Relaxed surfaces of SrTh3CN3 (Pm-3m)

Miller indices refer to the conventional cell with roughly a = 5.2 Å. A slab's termination, or an adsorbate's site, needn't be the most stable one. Unless it was free, the lattice is the bulk crystal's, which may come from another functional.

A (100) slab (2 C, 6 N, 2 Sr and 6 Th atoms), relaxed in RPBE with the first 8 atoms held:
16
Lattice="5.2814 0 0 0 5.2814 0 0 0 23.5421" pbc="T T F"
Sr 0 0 10.451
N 2.641 0 10.451
N 0 2.641 10.451
Th 2.641 2.641 10.451
N 0 0 13.091
Th 2.641 0 13.091
Th 0 2.641 13.091
C 2.641 2.641 13.091
N 0.116 5.166 7.829
Th 0.02 2.672 7.945
Th 2.609 5.261 7.945
C 2.638 2.644 7.995
N 0.283 2.636 15.49
N 2.645 4.998 15.49
Th 2.549 2.732 15.644
Sr 5.28 0.002 15.783

A (100) slab (2 C, 6 N, 2 Sr and 6 Th atoms), relaxed in RPBE with the first 8 atoms held:
16
Lattice="5.2814 0 0 0 5.2814 0 0 0 23.5421" pbc="T T F"
N 0.116 5.166 6.579
C 2.638 2.644 6.745
Th 0.02 2.672 6.695
Th 2.609 5.261 6.695
Sr 0 0 9.201
N 2.641 0 9.201
N 0 2.641 9.201
Th 2.641 2.641 9.201
Th 2.649 0 11.889
N 5.256 0.026 11.905
Th 0 2.632 11.889
C 2.646 2.635 12.054
N 0.242 2.65 14.279
N 2.632 5.039 14.279
Th 2.539 2.743 14.464
Sr 5.265 0.016 14.576

A (100) slab with H added as an adsorbate (2 C, 1 H, 6 N, 2 Sr and 6 Th atoms), relaxed in RPBE with the first 8 atoms held:
17
Lattice="5.2814 0 0 0 5.2814 0 0 0 23.5421" pbc="T T F"
Sr 5.28 0.002 6.509
Th 2.549 2.732 6.649
N 0.283 2.636 6.802
N 2.645 4.998 6.802
N 0 0 9.201
Th 2.641 0 9.201
Th 0 2.641 9.201
C 2.641 2.641 9.201
Sr 5.275 0.006 11.821
Th 2.638 2.643 11.877
N 2.636 0.027 12.037
N 5.255 2.646 12.037
C 2.639 2.642 14.403
Th 0.002 2.665 14.354
Th 2.617 5.28 14.354
N 0.049 5.233 14.49
H 2.655 2.629 15.544

A (100) slab with H added as an adsorbate (2 C, 1 H, 6 N, 2 Sr and 6 Th atoms), relaxed in RPBE with the first 8 atoms held:
17
Lattice="5.2814 0 0 0 5.2814 0 0 0 23.5421" pbc="T T F"
N 0.116 5.166 6.579
C 2.638 2.644 6.745
Th 0.02 2.672 6.695
Th 2.609 5.261 6.695
Sr 0 0 9.201
N 2.641 0 9.201
N 0 2.641 9.201
Th 2.641 2.641 9.201
N 0.137 0.127 11.886
C 2.599 2.601 11.853
Th 2.622 0.012 11.957
Th 0.015 2.622 11.956
N 4.962 2.632 14.24
N 2.637 4.963 14.24
Th 2.729 2.727 14.616
Sr 0.106 0.103 14.857
H 1.64 1.639 16.374

A (100) slab (2 C, 6 N, 2 Sr and 6 Th atoms), relaxed in RPBE with the first 8 atoms held:
16
Lattice="5.2814 0 0 0 5.2814 0 0 0 23.5421" pbc="T T F"
Sr 5.28 0.002 6.509
Th 2.549 2.732 6.649
N 0.283 2.636 6.802
N 2.645 4.998 6.802
N 0 0 9.201
Th 2.641 0 9.201
Th 0 2.641 9.201
C 2.641 2.641 9.201
Sr 5.27 0.011 11.886
Th 2.626 2.655 11.925
N 0.008 2.655 12.143
N 2.626 5.273 12.143
C 2.622 2.659 14.337
Th 2.605 0.007 14.471
Th 5.275 2.676 14.471
N 0.046 5.235 14.55
